Relaxed structures from a DFT study of the midpoint of the slip by 1/6[11-2] on (111) in a random fcc Al0.833Ag0.167 alloy

They can include metastable forms and reference structures, such as a clean host or a free molecule. Learned potentials proposed many of the starting structures, and made any amorphous part.

The alloy (Ag12Al60), relaxed in r2SCAN with the slip held at 50% of its length:
72
Lattice="8.5279 -4.9236 0 0 9.8471 0 -0.7107 0.4103 13.9997" pbc="T T T"
Al 6.421 -3.694 1.301
Al 4.988 -1.237 1.318
Al 7.869 -1.235 1.312
Al 0.729 1.229 1.306
Al 3.55 1.175 1.32
Al 6.386 1.222 1.315
Ag 4.994 3.643 1.305
Al 2.17 3.699 1.323
Al 7.814 3.696 1.31
Al 0.672 6.17 1.299
Ag 3.523 6.197 1.31
Al 2.115 8.604 1.301
Al 7.828 -2.878 3.628
Ag 5.032 -2.842 3.612
Al 3.546 -0.391 3.635
Al 6.416 -0.401 3.626
Al 2.118 2.03 3.642
Al 0.713 4.527 3.628
Al 6.392 4.495 3.641
Al 2.157 6.965 3.632
Al 0.694 9.422 3.623
Al 4.986 2.021 3.655
Al 7.84 2.047 3.65
Ag 3.535 4.465 3.697
Al 7.818 0.415 5.942
Al 7.821 5.316 5.943
Al 4.963 5.385 5.944
Al 0.711 7.786 5.93
Ag 3.517 -1.991 5.972
Ag 6.459 -2.044 6.011
Al 2.138 0.433 5.954
Al 4.996 0.44 5.984
Al 0.718 2.861 5.958
Al 3.571 2.878 5.973
Al 6.39 2.89 5.952
Al 2.114 5.327 5.961
Al 4.975 3.721 8.234
Ag 7.852 3.736 8.249
Al 2.136 -1.228 8.275
Al 4.969 -1.244 8.265
Al 7.801 -1.225 8.297
Al 0.732 1.247 8.28
Al 3.558 1.245 8.278
Al 6.397 1.259 8.269
Al 2.136 3.695 8.274
Ag 0.703 6.121 8.288
Al 3.552 6.13 8.27
Al 6.392 6.14 8.29
Al 7.808 -2.862 10.59
Ag 3.516 -0.456 10.581
Al 6.371 -0.406 10.571
Al 2.112 2.054 10.586
Ag 4.955 2.07 10.593
Al 7.823 2.061 10.571
Al 0.711 4.509 10.601
Al 3.573 4.512 10.581
Al 6.386 4.509 10.608
Al 2.152 6.969 10.582
Al 4.983 6.967 10.576
Al 0.682 9.439 10.61
Al 6.368 -2.056 12.909
Al 3.543 -2.04 12.929
Al 2.09 0.422 12.927
Al 4.946 0.408 12.931
Ag 7.773 0.402 12.866
Al 0.699 2.874 12.926
Al 3.559 2.862 12.928
Al 6.413 2.868 12.924
Ag 2.169 5.3 12.86
Al 7.791 5.332 12.911
Al 4.979 5.356 12.919
Al 0.694 7.781 12.873

The alloy (Ag12Al60), relaxed in r2SCAN with the slip held at 50% of its length:
72
Lattice="8.5279 -4.9236 0 0 9.8471 0 0 -0.8206 13.9877" pbc="T T T"
Al 7.114 -4.092 1.211
Al 8.512 -1.661 1.234
Al 2.842 -1.633 1.231
Al 5.663 -1.638 1.225
Al 1.44 0.829 1.227
Al 4.28 0.811 1.22
Al 2.856 3.274 1.248
Ag 5.77 3.251 1.189
Al 1.396 5.731 1.217
Ag 4.215 5.75 1.216
Al 0.044 8.199 1.232
Al 7.098 0.799 1.25
Al 4.265 -1.634 3.617
Al 7.111 -1.634 3.609
Al 0.028 0.823 3.605
Al 2.851 0.813 3.626
Al 7.108 3.248 3.641
Al 1.412 3.292 3.632
Al 0.011 5.741 3.637
Al 2.85 5.746 3.609
Ag 5.766 5.734 3.597
Al 1.41 8.219 3.63
Al 5.686 0.777 3.651
Ag 4.233 3.261 3.654
Al 2.858 -0.792 5.948
Al 8.526 -0.815 5.941
Al 1.433 1.628 5.944
Al 5.669 4.144 5.926
Al 1.422 6.559 5.924
Ag 4.24 6.615 5.939
Al 0.005 9.009 5.931
Ag 7.169 -3.262 5.987
Al 5.703 -0.79 5.978
Al 4.278 1.65 5.964
Al 7.098 1.652 5.951
Al 2.815 4.099 5.954
Al 5.682 2.492 8.23
Al 5.676 -2.476 8.253
Al 8.511 -2.455 8.284
Al 1.447 0.011 8.268
Al 4.278 0.003 8.267
Al 7.11 0.022 8.258
Al 2.846 2.461 8.255
Ag 1.414 4.894 8.306
Al 4.261 4.903 8.253
Al 7.098 4.916 8.27
Ag 0.03 7.439 8.251
Al 2.85 7.386 8.26
Al 8.521 -4.092 10.579
Ag 4.23 -1.689 10.567
Al 7.078 -1.64 10.552
Al 2.828 0.818 10.575
Ag 5.665 0.842 10.566
Al 8.522 0.838 10.566
Al 1.412 3.275 10.588
Al 4.281 3.28 10.576
Al 7.092 3.292 10.601
Al 2.863 5.732 10.569
Al 5.7 5.735 10.556
Al 1.405 8.204 10.6
Ag 2.841 4.081 12.846
Al 7.099 -3.285 12.891
Al 2.832 -0.83 12.912
Al 5.665 -0.835 12.896
Ag 8.47 -0.824 12.879
Al 1.432 1.631 12.898
Al 4.264 1.628 12.899
Al 7.094 1.651 12.89
Al 5.681 4.132 12.907
Al 1.382 6.562 12.881
Al 4.262 6.568 12.905
Al 0.001 9.03 12.888

The alloy (Ag12Al60), relaxed in r2SCAN with the slip held at 50% of its length:
72
Lattice="8.5279 -4.9236 0 0 9.8471 0 0.7107 0.4103 13.999" pbc="T T T"
Al 8.525 -1.651 1.22
Al 5.678 -1.64 1.22
Al 1.413 0.846 1.213
Al 4.26 0.79 1.195
Al 7.113 0.789 1.213
Ag 5.754 3.207 1.173
Al 2.868 3.285 1.217
Al 8.551 3.286 1.209
Al 1.406 5.74 1.178
Ag 4.259 5.774 1.192
Al 7.105 5.753 1.21
Al 2.826 8.214 1.198
Al 8.523 -3.289 3.548
Al 4.251 -0.788 3.529
Al 7.123 -0.791 3.549
Al 2.813 1.639 3.546
Al 8.572 1.613 3.52
Al 1.414 4.087 3.494
Ag 4.267 4.055 3.548
Al 7.113 4.074 3.546
Al 2.854 6.54 3.487
Ag 5.757 6.614 3.544
Al 1.406 9.015 3.519
Al 5.693 1.615 3.559
Al 0.743 0.396 5.928
Al 3.569 0.455 5.946
Al 2.119 2.868 5.942
Al 4.984 2.886 5.939
Al 7.825 2.879 5.922
Al 0.724 5.317 5.905
Al 3.559 5.334 5.9
Al 6.397 5.358 5.924
Al 2.129 7.782 5.868
Ag 7.822 -2.06 5.965
Ag 4.917 -1.973 5.986
Al 6.428 0.453 5.976
Al 6.394 -1.242 8.25
Al 3.55 3.696 8.242
Al 6.391 3.709 8.231
Al 4.978 6.127 8.244
Ag 0.73 8.655 8.246
Al 7.812 -3.703 8.269
Al 3.557 -1.222 8.253
Al 2.15 1.245 8.259
Al 4.987 1.246 8.266
Al 7.827 1.249 8.256
Al 0.694 3.701 8.278
Ag 2.134 6.136 8.265
Al 7.799 -0.408 10.548
Al 6.41 -2.882 10.558
Ag 4.944 -0.464 10.564
Al 2.116 -0.415 10.592
Al 0.705 2.069 10.573
Al 3.533 2.056 10.567
Ag 6.372 2.067 10.602
Al 2.127 4.516 10.577
Al 4.983 4.513 10.571
Al 7.8 4.519 10.59
Al 0.711 6.985 10.555
Al 3.572 6.963 10.556
Ag 3.555 5.33 12.836
Al 4.976 -2.057 12.894
Al 7.819 -2.054 12.894
Al 0.707 0.412 12.881
Al 3.531 0.395 12.905
Al 6.372 0.372 12.89
Al 2.139 2.871 12.895
Al 4.963 2.863 12.892
Al 7.811 2.882 12.876
Ag 0.657 5.342 12.876
Al 6.396 5.365 12.892
Al 2.1 7.788 12.866

The alloy (Ag12Al60), relaxed in r2SCAN with the slip held at 50% of its length:
72
Lattice="8.5279 -4.9236 0 0 9.8471 0 -0.7107 0.4103 14.0051" pbc="T T T"
Al 2.827 -1.629 1.195
Al 5.669 -1.648 1.187
Al 1.424 0.839 1.207
Al 4.267 0.799 1.178
Al 7.114 0.795 1.208
Ag 5.743 3.211 1.166
Al 0.014 3.267 1.204
Al 2.875 3.291 1.2
Al 1.415 5.744 1.182
Al 7.102 5.739 1.194
Ag 4.236 5.771 1.155
Al 0.016 8.213 1.203
Ag 5.73 -3.241 3.473
Al 4.259 -0.791 3.508
Al 7.125 -0.802 3.512
Al 0.001 1.62 3.523
Al 2.829 1.627 3.535
Al 5.697 1.622 3.535
Al 1.414 4.109 3.492
Ag 4.247 4.055 3.537
Al 7.119 4.076 3.528
Al 2.864 6.546 3.494
Al 0.026 6.555 3.53
Al 1.418 9.007 3.518
Ag 4.209 -2.415 5.816
Al 4.285 2.471 5.844
Al 0.006 4.945 5.846
Al 2.823 4.889 5.812
Al 5.68 4.97 5.779
Al 1.437 7.359 5.838
Ag 7.137 -2.438 5.872
Al 2.857 0.022 5.871
Al 5.708 0.053 5.855
Al 1.407 2.449 5.851
Al 7.108 2.506 5.861
Al 0.029 9.809 5.866
Al 2.108 -1.216 8.237
Al 4.961 -1.239 8.212
Al 3.57 1.25 8.242
Al 6.4 1.241 8.243
Al 2.142 3.689 8.226
Al 4.983 3.718 8.173
Al 3.552 6.135 8.197
Al 6.396 6.133 8.232
Al 7.801 -1.237 8.252
Al 0.737 1.261 8.276
Ag 7.839 3.732 8.312
Ag 0.715 6.13 8.286
Al 6.389 -0.413 10.544
Al 3.56 4.519 10.539
Al 2.147 6.969 10.546
Al 4.993 6.962 10.538
Al 7.821 -2.855 10.561
Ag 3.532 -0.475 10.567
Al 2.119 2.054 10.554
Ag 4.94 2.067 10.576
Al 7.805 2.062 10.56
Al 0.705 4.513 10.565
Al 6.366 4.523 10.586
Al 0.693 9.439 10.605
Ag 2.133 5.328 12.815
Al 6.4 -2.063 12.886
Al 2.116 0.398 12.9
Al 4.964 0.381 12.888
Ag 7.767 0.426 12.885
Al 0.724 2.872 12.888
Al 3.546 2.865 12.874
Al 6.377 2.884 12.873
Al 7.805 5.333 12.877
Al 4.964 5.357 12.892
Al 0.674 7.789 12.865
Al 3.556 7.787 12.89

The alloy (Ag12Al60), relaxed in r2SCAN with the slip held at 50% of its length:
72
Lattice="8.5279 -4.9236 0 0 9.8471 0 0 -0.8206 13.9963" pbc="T T T"
Al 7.095 -4.111 1.175
Al 5.676 -1.655 1.194
Al 2.831 -1.633 1.193
Al 1.426 0.842 1.195
Al 4.27 0.789 1.17
Al 7.111 0.798 1.193
Ag 5.737 3.208 1.176
Al 0.008 3.278 1.195
Al 2.882 3.291 1.192
Al 1.417 5.752 1.191
Ag 4.235 5.769 1.169
Al 0.013 8.215 1.198
Al 8.525 -3.286 3.493
Ag 5.732 -3.246 3.476
Al 1.414 -0.828 3.506
Al 4.267 -0.796 3.51
Al 7.111 -0.81 3.508
Al 2.83 1.626 3.519
Al 5.692 1.608 3.522
Al 1.42 4.108 3.494
Ag 4.25 4.051 3.541
Al 7.106 4.089 3.513
Al 0.035 6.548 3.517
Al 2.878 6.549 3.502
Ag 4.221 -2.415 5.843
Al 0.009 -0.012 5.81
Al 2.862 0.038 5.833
Al 8.516 0.006 5.827
Al 1.419 2.454 5.834
Al 4.28 2.469 5.827
Al 7.102 2.47 5.805
Al 2.822 4.9 5.818
Al 5.68 4.975 5.786
Al 1.437 7.38 5.811
Ag 7.161 -2.447 5.877
Al 5.703 0.031 5.865
Al 2.84 3.275 8.141
Al 5.683 3.328 8.061
Ag 1.423 5.674 8.148
Al 4.283 5.716 8.102
Ag 0.04 8.218 8.098
Al 7.117 -4.117 8.159
Al 2.865 -1.622 8.186
Al 5.67 -1.644 8.166
Al 8.495 -1.628 8.207
Al 1.441 0.834 8.162
Al 4.273 0.857 8.155
Al 7.073 0.858 8.174
Al 2.815 0.791 10.545
Al 8.525 0.819 10.54
Al 4.277 3.276 10.495
Al 7.083 3.296 10.494
Al 5.701 5.739 10.523
Al 2.868 5.755 10.502
Al 8.516 -4.086 10.567
Ag 4.25 -1.666 10.593
Al 7.096 -1.649 10.551
Ag 5.663 0.855 10.595
Al 1.428 3.263 10.562
Al 1.376 8.202 10.564
Ag 2.851 4.11 12.808
Al 7.109 -3.3 12.879
Al 5.67 -0.858 12.879
Al 2.819 -0.835 12.889
Ag 8.487 -0.801 12.875
Al 1.444 1.637 12.875
Al 4.258 1.624 12.863
Al 7.087 1.668 12.862
Al 5.675 4.108 12.86
Al 8.506 4.109 12.85
Al 4.266 6.549 12.874
Al 1.381 6.575 12.85

The alloy (Ag12Al60), relaxed in r2SCAN with the slip held at 50% of its length:
72
Lattice="8.5279 -4.9236 0 0 9.8471 0 0.7107 0.4103 14.0058" pbc="T T T"
Al 4.256 0.776 1.15
Ag 4.253 5.777 1.149
Al 7.103 5.756 1.146
Al 5.684 -1.645 1.167
Al 8.546 -1.648 1.18
Al 1.42 0.84 1.168
Al 7.113 0.792 1.191
Ag 5.714 3.199 1.155
Al 2.88 3.288 1.189
Al 8.533 3.298 1.193
Al 1.42 5.75 1.188
Al 2.836 8.21 1.171
Al 8.53 -3.283 3.479
Al 4.27 -0.798 3.489
Al 7.115 -0.809 3.481
Al 2.829 1.625 3.502
Al 5.688 1.615 3.519
Al 8.554 1.627 3.506
Al 1.422 4.11 3.485
Al 7.099 4.095 3.501
Al 2.879 6.548 3.492
Ag 5.74 6.591 3.471
Al 1.412 9.015 3.489
Ag 4.247 4.049 3.559
Al 2.849 0.022 5.813
Al 5.708 0.038 5.835
Al 8.528 0.002 5.801
Al 1.423 2.448 5.818
Al 4.277 2.471 5.836
Al 7.109 2.481 5.816
Al 2.82 4.914 5.823
Al 8.532 4.903 5.802
Al 5.672 4.974 5.8
Al 1.425 7.375 5.791
Ag 4.227 7.439 5.82
Ag 7.171 -2.448 5.854
Al 5.683 -1.654 8.1
Al 1.438 0.832 8.139
Al 4.278 0.838 8.133
Al 7.116 0.845 8.134
Al 2.835 3.288 8.133
Al 5.682 3.316 8.11
Ag 8.557 3.316 8.143
Al 4.264 5.719 8.124
Al 7.111 5.729 8.143
Al 2.842 8.206 8.128
Al 8.509 -1.632 8.155
Ag 1.418 5.715 8.155
Al 8.531 -3.266 10.441
Ag 4.242 -0.858 10.382
Al 7.059 -0.833 10.416
Ag 5.679 1.667 10.438
Al 5.708 6.542 10.401
Al 8.519 1.629 10.507
Al 2.83 1.656 10.457
Al 1.391 4.095 10.49
Al 4.263 4.121 10.451
Al 7.101 4.108 10.504
Al 2.858 6.564 10.466
Al 1.417 9.017 10.507
Al 4.976 -2.047 12.805
Al 7.827 -2.042 12.827
Al 3.533 0.361 12.844
Al 6.398 0.384 12.846
Al 4.971 2.841 12.84
Ag 3.528 5.315 12.837
Al 0.704 0.432 12.856
Al 2.155 2.86 12.861
Al 7.818 2.912 12.881
Ag 0.658 5.338 12.91
Al 6.371 5.366 12.855
Al 2.085 7.79 12.888

The alloy (Ag12Al60), relaxed in r2SCAN with the slip held at 50% of its length:
72
Lattice="8.5278 -4.9235 0 0 9.8471 0 -0.7107 0.4103 14.0104" pbc="T T T"
Al 4.957 -1.206 1.291
Ag 7.818 -1.215 1.309
Al 0.687 1.231 1.293
Al 3.544 1.242 1.274
Al 6.393 1.237 1.284
Al 4.982 3.704 1.319
Al 7.805 3.676 1.317
Al 0.723 6.151 1.328
Al 3.583 6.191 1.343
Al 6.378 6.158 1.324
Al 2.126 8.617 1.287
Ag 2.196 3.706 1.352
Ag 0.768 -0.41 3.619
Al 3.589 -0.396 3.615
Al 6.4 -0.406 3.622
Al 2.15 2.047 3.646
Al 4.989 2.05 3.612
Al 7.818 2.067 3.629
Al 0.698 4.52 3.645
Al 6.376 4.519 3.63
Al 2.116 6.986 3.632
Al 4.939 6.971 3.649
Ag 7.784 -2.891 3.675
Al 3.539 4.526 3.653
Al 3.56 -2.051 5.948
Al 6.391 -2.041 5.945
Al 4.968 0.395 5.945
Al 0.72 2.895 5.933
Al 3.55 2.873 5.943
Al 4.968 5.338 5.942
Al 7.828 5.313 5.939
Al 2.159 0.4 5.951
Al 7.816 0.397 5.953
Ag 6.361 2.86 5.981
Al 2.135 5.321 5.954
Ag 0.731 7.751 6.007
Ag 0.735 1.276 8.183
Ag 6.352 6.17 8.223
Al 4.959 -1.213 8.276
Al 7.818 -1.226 8.274
Al 3.547 1.222 8.265
Al 6.407 1.214 8.293
Al 2.15 3.705 8.279
Al 4.973 3.69 8.296
Al 7.822 3.694 8.286
Al 0.723 6.114 8.295
Al 3.559 6.15 8.28
Al 2.141 8.608 8.277
Ag 0.742 -0.427 10.565
Al 3.59 -0.417 10.584
Al 6.406 -0.405 10.613
Al 2.111 2.034 10.582
Al 4.956 2.052 10.554
Al 7.831 2.052 10.562
Al 0.709 4.513 10.617
Al 3.526 4.5 10.605
Al 6.392 4.532 10.579
Al 2.15 6.965 10.585
Al 4.965 6.964 10.61
Ag 7.779 -2.839 10.658
Al 7.831 -4.519 12.938
Al 2.142 0.397 12.896
Al 4.941 0.387 12.879
Al 7.793 0.433 12.92
Al 0.725 2.887 12.935
Al 3.545 2.851 12.892
Ag 6.336 2.881 12.85
Al 2.141 5.336 12.934
Al 4.974 5.334 12.933
Ag 0.717 7.774 12.933
Al 3.573 7.777 12.931
Al 6.399 -2.05 12.96

The alloy (Ag12Al60), relaxed in r2SCAN with the slip held at 50% of its length:
72
Lattice="8.5278 -4.9235 0 0 9.8471 0 0 -0.8206 14.0248" pbc="T T T"
Ag 8.488 -1.651 1.11
Ag 2.908 3.31 1.119
Al 7.098 -4.103 1.22
Al 5.651 -1.616 1.196
Al 4.246 0.831 1.23
Al 7.118 0.821 1.234
Al 1.415 0.867 1.224
Al 5.729 3.298 1.207
Al 1.422 5.691 1.235
Al 4.276 5.76 1.231
Al 2.823 -1.613 1.266
Al 0.017 8.203 1.259
Al 1.431 3.273 3.513
Al 4.311 -1.645 3.624
Al 7.131 -1.627 3.569
Al 2.866 0.783 3.648
Al 5.713 0.817 3.608
Al 4.239 3.278 3.58
Al 7.089 3.291 3.62
Al 5.646 5.734 3.635
Al 0.015 5.753 3.627
Al 2.813 5.766 3.629
Ag 8.486 -4.062 3.65
Ag 1.427 8.223 3.679
Al 7.106 -3.265 5.94
Al 2.865 -0.827 5.949
Al 5.689 -0.838 5.933
Al 4.263 1.645 5.933
Al 1.431 1.674 5.909
Al 0.009 4.072 5.91
Al 2.842 4.079 5.911
Al 5.672 4.104 5.929
Al 8.525 4.104 5.946
Al 4.274 6.56 5.946
Ag 7.073 1.624 5.98
Ag 1.438 6.518 6.021
Ag 1.455 0.049 8.196
Ag 7.059 4.942 8.246
Al 5.663 -2.441 8.271
Al 4.263 -0.001 8.251
Al 7.124 -0.025 8.279
Al 0.003 2.462 8.269
Al 2.861 2.477 8.262
Al 5.692 2.459 8.287
Al 1.424 4.876 8.275
Al 4.261 4.913 8.257
Al 0.006 7.389 8.296
Al 2.846 7.379 8.273
Al 5.674 0.822 10.545
Ag 8.515 -4.088 10.642
Al 4.302 -1.638 10.601
Al 7.121 -1.636 10.605
Al 2.824 0.801 10.578
Al 1.41 3.286 10.607
Al 4.229 3.277 10.593
Al 7.1 3.298 10.578
Al 2.843 5.742 10.563
Al 5.666 5.739 10.597
Al 0.004 5.753 10.557
Ag 1.468 8.168 10.576
Al 7.106 -3.301 12.9
Al 2.832 -0.83 12.927
Al 5.664 -0.821 12.915
Al 8.509 -0.787 12.888
Al 1.416 1.646 12.898
Al 4.239 1.618 12.878
Ag 7.045 1.638 12.871
Al 2.854 4.117 12.881
Al 5.702 4.114 12.914
Al 4.283 6.56 12.931
Al 0.018 9.01 12.931
Ag 1.446 6.526 12.975

The alloy (Ag12Al60), relaxed in r2SCAN with the slip held at 50% of its length:
72
Lattice="8.5278 -4.9235 0 0 9.8471 0 0.7107 0.4103 14.0079" pbc="T T T"
Ag 8.517 -1.58 1.136
Al 5.66 -1.633 1.199
Al 1.405 0.828 1.203
Al 4.236 0.816 1.207
Al 7.085 0.831 1.204
Ag 2.897 3.291 1.212
Al 5.708 3.297 1.213
Al 8.522 3.266 1.202
Al 1.445 5.735 1.225
Al 4.293 5.751 1.215
Al 7.105 5.757 1.189
Al 2.847 8.21 1.226
Ag 8.511 -3.236 3.505
Al 4.299 -0.819 3.518
Al 7.11 -0.804 3.503
Al 5.683 1.636 3.5
Al 8.519 1.635 3.497
Al 1.425 4.124 3.542
Al 7.097 4.12 3.52
Al 5.678 6.557 3.529
Ag 1.413 9.009 3.51
Al 2.846 1.614 3.573
Al 4.267 4.1 3.563
Al 2.847 6.572 3.551
Al 4.953 -2.051 5.919
Al 7.798 -2.051 5.903
Al 0.713 0.419 5.867
Al 3.596 0.417 5.928
Al 6.404 0.408 5.903
Al 2.157 2.885 5.92
Al 4.998 2.869 5.92
Ag 7.808 2.879 5.918
Al 0.707 5.289 5.932
Al 6.342 5.342 5.931
Al 3.553 5.309 5.953
Ag 2.159 7.736 6.012
Ag 7.764 -3.691 8.222
Al 6.381 -1.202 8.246
Al 4.985 1.243 8.243
Ag 2.149 1.261 8.179
Al 3.574 -1.225 8.263
Al 7.831 1.219 8.262
Al 0.71 3.686 8.264
Al 3.574 3.696 8.259
Al 6.396 3.683 8.273
Al 2.133 6.103 8.283
Al 4.97 6.155 8.271
Al 0.716 8.626 8.261
Al 6.384 2.056 10.542
Al 0.713 6.987 10.548
Al 6.379 -2.873 10.587
Ag 2.177 -0.44 10.566
Al 5.018 -0.4 10.575
Al 7.833 -0.407 10.589
Al 3.536 2.03 10.565
Ag 0.69 2.062 10.647
Al 2.124 4.506 10.597
Al 4.943 4.503 10.58
Al 7.803 4.526 10.565
Al 3.556 6.974 10.563
Al 4.999 -2.063 12.9
Al 7.819 -2.057 12.903
Al 0.725 0.389 12.905
Al 3.547 0.399 12.903
Al 6.364 0.404 12.895
Al 2.134 2.882 12.899
Al 4.939 2.855 12.873
Ag 7.755 2.873 12.863
Al 3.569 5.338 12.881
Al 6.402 5.34 12.892
Al 0.7 5.371 12.877
Ag 2.162 7.758 12.942

The alloy (Ag12Al60), relaxed in r2SCAN with the slip held at 50% of its length:
72
Lattice="8.5278 -4.9235 0 0 9.8471 0 -0.7107 0.4103 14.0171" pbc="T T T"
Ag -0.027 3.33 1.128
Al 7.1 -4.087 1.173
Al 2.84 -1.631 1.195
Al 5.657 -1.632 1.187
Al 1.401 0.847 1.176
Al 4.251 0.814 1.185
Al 7.102 0.826 1.208
Ag 2.9 3.283 1.183
Al 5.71 3.297 1.215
Al 1.438 5.723 1.213
Al 4.295 5.751 1.195
Al -0.003 8.2 1.203
Ag 1.442 -0.786 3.463
Al 4.308 -0.81 3.497
Al 7.128 -0.818 3.51
Ag -0.075 1.648 3.534
Al 2.864 1.64 3.528
Al 5.698 1.634 3.499
Al 1.429 4.09 3.508
Al 4.258 4.111 3.534
Al 7.088 4.115 3.515
Al 0.012 6.563 3.497
Al 2.838 6.571 3.488
Al 5.649 6.55 3.52
Al 0.038 -0.023 5.845
Al 2.884 -0.01 5.815
Al 5.676 -0.034 5.822
Ag 7.041 2.449 5.825
Al 1.436 2.501 5.81
Al 4.252 2.469 5.847
Al -0.005 4.914 5.828
Al 2.85 4.929 5.84
Ag 1.426 7.352 5.801
Al 4.269 7.364 5.815
Al 7.104 -2.459 5.863
Al 5.689 4.921 5.877
Al 4.934 -1.22 8.224
Al 3.567 1.234 8.224
Ag 0.774 1.274 8.167
Al 7.802 3.678 8.249
Al 0.72 6.124 8.236
Al 2.112 8.6 8.183
Al 7.822 -1.229 8.264
Al 6.404 1.205 8.251
Al 2.155 3.722 8.257
Al 4.958 3.689 8.283
Al 3.567 6.161 8.256
Ag 6.368 6.163 8.268
Al 4.969 2.057 10.544
Al 7.821 2.057 10.547
Al 2.137 6.972 10.543
Ag 0.764 9.397 10.537
Ag 7.814 -2.857 10.646
Al 3.581 -0.411 10.557
Al 6.395 -0.404 10.575
Al 2.123 2.038 10.556
Al 0.7 4.524 10.586
Al 3.521 4.507 10.58
Al 6.381 4.518 10.567
Al 4.95 6.973 10.59
Al 3.575 -2.058 12.895
Al 6.393 -2.06 12.892
Al 2.133 0.395 12.894
Al 4.948 0.405 12.878
Al 7.795 0.444 12.872
Al 0.709 2.885 12.892
Al 3.524 2.856 12.863
Ag 6.337 2.878 12.897
Al 2.136 5.34 12.875
Al 4.983 5.345 12.884
Al 7.839 5.304 12.9
Ag 0.741 7.753 12.956

The alloy (Ag12Al60), relaxed in r2SCAN with the slip held at 50% of its length:
72
Lattice="8.5278 -4.9235 0 0 9.8471 0 0 -0.8206 14.0187" pbc="T T T"
Ag 8.497 -1.601 1.139
Al 7.105 -4.087 1.165
Al 2.836 -1.631 1.19
Al 5.656 -1.633 1.177
Al 1.405 0.848 1.164
Al 4.249 0.819 1.171
Al 7.107 0.824 1.193
Ag 2.903 3.291 1.189
Al 5.717 3.302 1.198
Al 1.428 5.719 1.197
Al 4.285 5.752 1.182
Al 0.003 8.195 1.206
Al 5.656 -3.287 3.51
Ag 8.488 -3.294 3.519
Ag 1.452 -0.812 3.47
Al 4.303 -0.807 3.497
Al 7.128 -0.815 3.497
Al 2.857 1.632 3.524
Al 5.703 1.639 3.481
Al 1.409 4.098 3.499
Al 4.244 4.118 3.513
Al 7.093 4.114 3.493
Al 0.01 6.574 3.484
Al 2.825 6.577 3.493
Al 4.272 -2.465 5.822
Al 7.112 -2.454 5.807
Al 0.01 -0.013 5.835
Al 2.86 -0.015 5.821
Al 5.688 -0.012 5.822
Al 1.429 2.477 5.793
Al 4.255 2.458 5.82
Ag 7.073 2.452 5.824
Al 0.004 4.915 5.807
Al 2.841 4.91 5.812
Al 5.677 4.918 5.823
Ag 1.439 7.357 5.854
Ag 7.049 -4.074 8.098
Al 5.687 -1.611 8.15
Ag 1.461 0.812 8.096
Al 4.275 0.827 8.128
Al 0.008 3.301 8.113
Al 2.837 3.292 8.132
Al 1.421 5.721 8.149
Al 4.248 5.731 8.133
Al 2.867 -1.668 8.17
Al 7.13 0.822 8.167
Al 5.673 3.269 8.183
Al 0.001 8.211 8.224
Al 7.137 -1.641 10.546
Al 2.842 0.822 10.533
Al 5.688 0.809 10.52
Al 1.405 3.284 10.543
Al 0.014 5.743 10.535
Al 2.828 5.742 10.527
Al 5.662 5.735 10.544
Ag 8.496 -4.095 10.624
Al 4.31 -1.642 10.574
Al 4.221 3.28 10.557
Al 7.076 3.269 10.573
Ag 1.478 8.218 10.569
Al 7.106 -3.28 12.876
Al 2.838 -0.824 12.889
Al 5.665 -0.824 12.872
Al 8.514 -0.803 12.856
Al 4.232 1.63 12.855
Ag 7.058 1.631 12.891
Al 1.416 1.66 12.867
Al 2.843 4.102 12.858
Al 5.691 4.112 12.878
Ag 1.451 6.525 12.942
Al 4.291 6.551 12.881
Al 0.009 9.008 12.89

The alloy (Ag12Al60), relaxed in r2SCAN with the slip held at 50% of its length:
72
Lattice="8.5278 -4.9235 0 0 9.8471 0 0.7107 0.4103 14.0087" pbc="T T T"
Ag 8.471 -1.614 1.139
Al 5.651 -1.622 1.167
Al 1.408 0.839 1.177
Al 4.263 0.837 1.158
Al 7.109 0.829 1.173
Ag 2.885 3.295 1.18
Al 5.72 3.292 1.183
Al 8.532 3.28 1.184
Al 1.432 5.705 1.197
Al 4.292 5.751 1.19
Al 7.103 5.755 1.156
Al 2.854 8.221 1.198
Ag 8.481 -3.289 3.531
Al 4.304 -0.801 3.485
Al 7.116 -0.817 3.497
Al 2.866 1.636 3.509
Al 5.707 1.642 3.474
Al 8.536 1.649 3.481
Al 1.407 4.091 3.499
Al 4.251 4.113 3.509
Al 7.087 4.118 3.481
Al 2.83 6.569 3.493
Al 5.653 6.558 3.504
Ag 1.455 9.039 3.48
Al 7.104 -2.453 5.808
Al 2.863 -0.007 5.807
Al 5.672 -0.02 5.816
Al 8.533 -0.01 5.81
Ag 7.068 2.448 5.802
Al 1.429 2.487 5.786
Al 4.254 2.463 5.809
Al 2.851 4.907 5.812
Al 5.684 4.92 5.81
Al 8.543 4.915 5.804
Ag 1.444 7.348 5.85
Al 4.272 7.375 5.809
Al 5.665 -1.626 8.138
Al 8.536 -1.626 8.125
Al 4.256 0.816 8.133
Al 7.105 0.802 8.131
Ag 1.467 0.864 8.084
Al 2.858 3.292 8.143
Al 5.675 3.273 8.14
Al 8.517 3.277 8.134
Al 1.435 5.708 8.147
Al 4.27 5.735 8.136
Ag 7.077 5.761 8.1
Al 2.852 8.202 8.148
Al 7.122 -0.794 10.447
Al 5.649 1.643 10.411
Al 8.507 1.63 10.399
Al 7.079 4.11 10.433
Ag 8.535 -3.213 10.497
Al 4.311 -0.83 10.478
Al 2.824 1.609 10.492
Al 1.44 4.132 10.486
Al 4.245 4.075 10.463
Al 2.867 6.566 10.451
Al 5.69 6.557 10.474
Ag 1.414 8.963 10.459
Al 6.363 0.425 12.821
Al 4.97 2.867 12.827
Ag 7.801 2.886 12.814
Al 0.688 5.34 12.828
Al 3.57 5.324 12.848
Al 4.977 -2.061 12.879
Al 7.792 -2.057 12.851
Al 0.721 0.402 12.854
Al 3.546 0.407 12.886
Al 2.127 2.871 12.873
Al 6.378 5.35 12.869
Ag 2.183 7.734 12.963
